Relaxed structures: BaFe2H6

The outermost plane of H on both faces of a (10-11) film of BaFe2H6 was replaced by F or Cl. The film has 27 atoms in its cell. They relaxed, at the in-plane lattice that an earlier step gave it.

A (10-11) film of BaFe2H6, about 9 Å thick (on the ordered crystal's own axes), spin-polarized, relaxed in PBEsol:
27
Lattice="4.5069 0 0 -2.2534 6.3519 0 0 0 20.9321" pbc="T T F"
H 0 3.586 6.553
H -1.205 6.292 6.697
H 1.205 6.292 6.697
Fe 0 5.162 7.133
Ba 2.253 2.324 7.343
Fe 2.253 5.936 7.926
H 0 1.218 8.244
H -1.257 4.665 8.151
H 1.257 4.665 8.151
H 2.253 5.939 9.564
H 1.149 2.449 9.784
H 3.358 2.449 9.784
Fe 0 1.221 9.953
Ba 0 4.784 10.466
Fe 2.253 1.996 10.979
H 1.104 0.767 11.148
H 3.403 0.767 11.148
H 2.253 3.629 11.368
H 2.253 1.998 12.688
H -1.257 4.903 12.782
H 1.257 4.903 12.782
Fe 2.253 3.632 13.006
Ba 0 0.892 13.589
Fe 0 4.406 13.799
H 1.205 3.276 14.235
H 3.302 3.276 14.235
H 0 5.982 14.379

A (10-11) film of BaFe2H6, about 9 Å thick (on the ordered crystal's own axes), spin-polarized, relaxed in r2SCAN:
27
Lattice="4.5069 0 0 -2.2534 6.3519 0 0 0 20.9321" pbc="T T F"
H 0 3.645 6.174
H -1.197 6.303 6.606
H 1.197 6.303 6.606
Fe 0 5.153 6.988
Ba 2.253 2.373 7.201
Fe 2.253 5.963 7.881
H -1.209 4.669 8.081
H 1.209 4.669 8.081
H 0 1.268 8.237
H 2.253 5.944 9.573
H 1.154 2.453 9.772
H 3.353 2.453 9.772
Fe 0 1.229 9.951
Ba 0 4.784 10.466
Fe 2.253 1.987 10.981
H 1.1 0.763 11.16
H 3.407 0.763 11.16
H 2.253 3.624 11.359
H 2.253 1.949 12.695
H -1.209 4.899 12.851
H 1.209 4.899 12.851
Fe 2.253 3.605 13.051
Ba 0 0.843 13.731
Fe 0 4.415 13.944
H 1.197 3.266 14.326
H 3.31 3.266 14.326
H 0 5.923 14.758

A (10-11) film of BaFe2H6, about 9 Å thick (on the ordered crystal's own axes), with F for the outermost H, spin-polarized, relaxed in PBEsol:
27
Lattice="4.5069 0 0 -2.2534 6.3519 0 0 0 20.832" pbc="T T F"
F 0 3.409 6.166
F 1.114 0.165 6.255
F 3.393 0.165 6.255
Ba 2.253 2.344 7.022
Fe 0 5.203 7.064
Fe 2.253 5.996 7.907
H -1.193 4.675 8.093
H 1.193 4.675 8.093
H 0 1.337 8.273
H 2.253 5.945 9.58
H 1.159 2.431 9.721
H 3.348 2.431 9.721
Fe 0 1.219 9.906
Ba 0 4.784 10.416
Fe 2.253 1.997 10.926
H 1.095 0.785 11.11
H 3.412 0.785 11.11
H 2.253 3.623 11.252
H 2.253 1.879 12.559
H -1.193 4.893 12.738
H 1.193 4.893 12.738
Fe 2.253 3.572 12.925
Ba 0 0.872 13.81
Fe 0 4.366 13.768
F 1.14 3.051 14.577
F 3.367 3.051 14.577
F 0 6.159 14.666

A (10-11) film of BaFe2H6, about 9 Å thick (on the ordered crystal's own axes), with F for the outermost H, spin-polarized, relaxed in r2SCAN:
27
Lattice="4.5069 0 0 -2.2534 6.3519 0 0 0 20.832" pbc="T T F"
F 0 3.415 5.963
F 1.116 0.217 6.186
F 3.391 0.217 6.186
Fe 0 5.122 6.866
Ba 2.253 2.348 6.977
Fe 2.253 6.012 7.853
H -1.171 4.665 8.037
H 1.171 4.665 8.037
H 0 1.379 8.253
H 2.253 5.956 9.61
H 1.155 2.437 9.737
H 3.352 2.437 9.737
Fe 0 1.216 9.885
Ba 0 4.784 10.416
Fe 2.253 2 10.947
H 1.098 0.779 11.095
H 3.408 0.779 11.095
H 2.253 3.612 11.222
H 2.253 1.837 12.579
H -1.171 4.903 12.795
H 1.171 4.903 12.795
Fe 2.253 3.557 12.979
Ba 0 0.868 13.854
Fe 0 4.447 13.966
F 1.138 2.999 14.646
F 3.369 2.999 14.646
F 0 6.153 14.869

A (10-11) film of BaFe2H6, about 9 Å thick (on the ordered crystal's own axes), with Cl for the outermost H, spin-polarized, relaxed in PBEsol (doubtful: the cells may differ in a second way, such as a distortion that only some of them made, so their differences needn't come from the stated change):
27
Lattice="4.5069 0 0 -2.2534 6.3519 0 0 0 20.832" pbc="T T F"
Cl 1.119 0.159 5.421
Cl 3.388 0.159 5.421
Cl 0 3.376 5.579
Fe 0 5.296 6.934
Ba 2.253 2.407 7.288
H -1.109 4.715 8.008
H 1.109 4.715 8.008
Fe 2.253 5.949 7.989
H 0 1.278 8.226
H 2.253 5.919 9.676
H 1.131 2.438 9.754
H 3.376 2.438 9.754
Fe 0 1.205 9.906
Ba 0 4.784 10.416
Fe 2.253 2.011 10.926
H 1.122 0.778 11.078
H 3.385 0.778 11.078
H 2.253 3.649 11.156
H 2.253 1.938 12.606
Fe 2.253 3.619 12.843
H -1.109 4.853 12.823
H 1.109 4.853 12.823
Ba 0 0.81 13.544
Fe 0 4.272 13.898
Cl 0 6.192 15.253
Cl 1.134 3.057 15.411
Cl 3.373 3.057 15.411

A (10-11) film of BaFe2H6, about 9 Å thick (on the ordered crystal's own axes), with Cl for the outermost H, spin-polarized, relaxed in r2SCAN (doubtful: the cells may differ in a second way, such as a distortion that only some of them made, so their differences needn't come from the stated change):
27
Lattice="4.5069 0 0 -2.2534 6.3519 0 0 0 20.832" pbc="T T F"
Cl 1.117 0.172 5.193
Cl 3.39 0.172 5.193
Cl 0 3.368 5.405
Fe 0 5.253 6.844
Ba 2.253 2.388 7.16
H -1.143 4.676 7.933
H 1.143 4.676 7.933
Fe 2.253 5.964 7.976
H 0 1.287 8.204
H 1.137 2.438 9.734
H 3.37 2.438 9.734
H 2.253 5.928 9.697
Fe 0 1.214 9.909
Ba 0 4.784 10.416
Fe 2.253 2.002 10.923
H 1.117 0.778 11.098
H 3.39 0.778 11.098
H 2.253 3.641 11.135
H 2.253 1.929 12.628
Fe 2.253 3.605 12.856
H -1.143 4.892 12.899
H 1.143 4.892 12.899
Ba 0 0.828 13.672
Fe 0 4.315 13.988
Cl 0 6.2 15.427
Cl 1.136 3.044 15.639
Cl 3.371 3.044 15.639
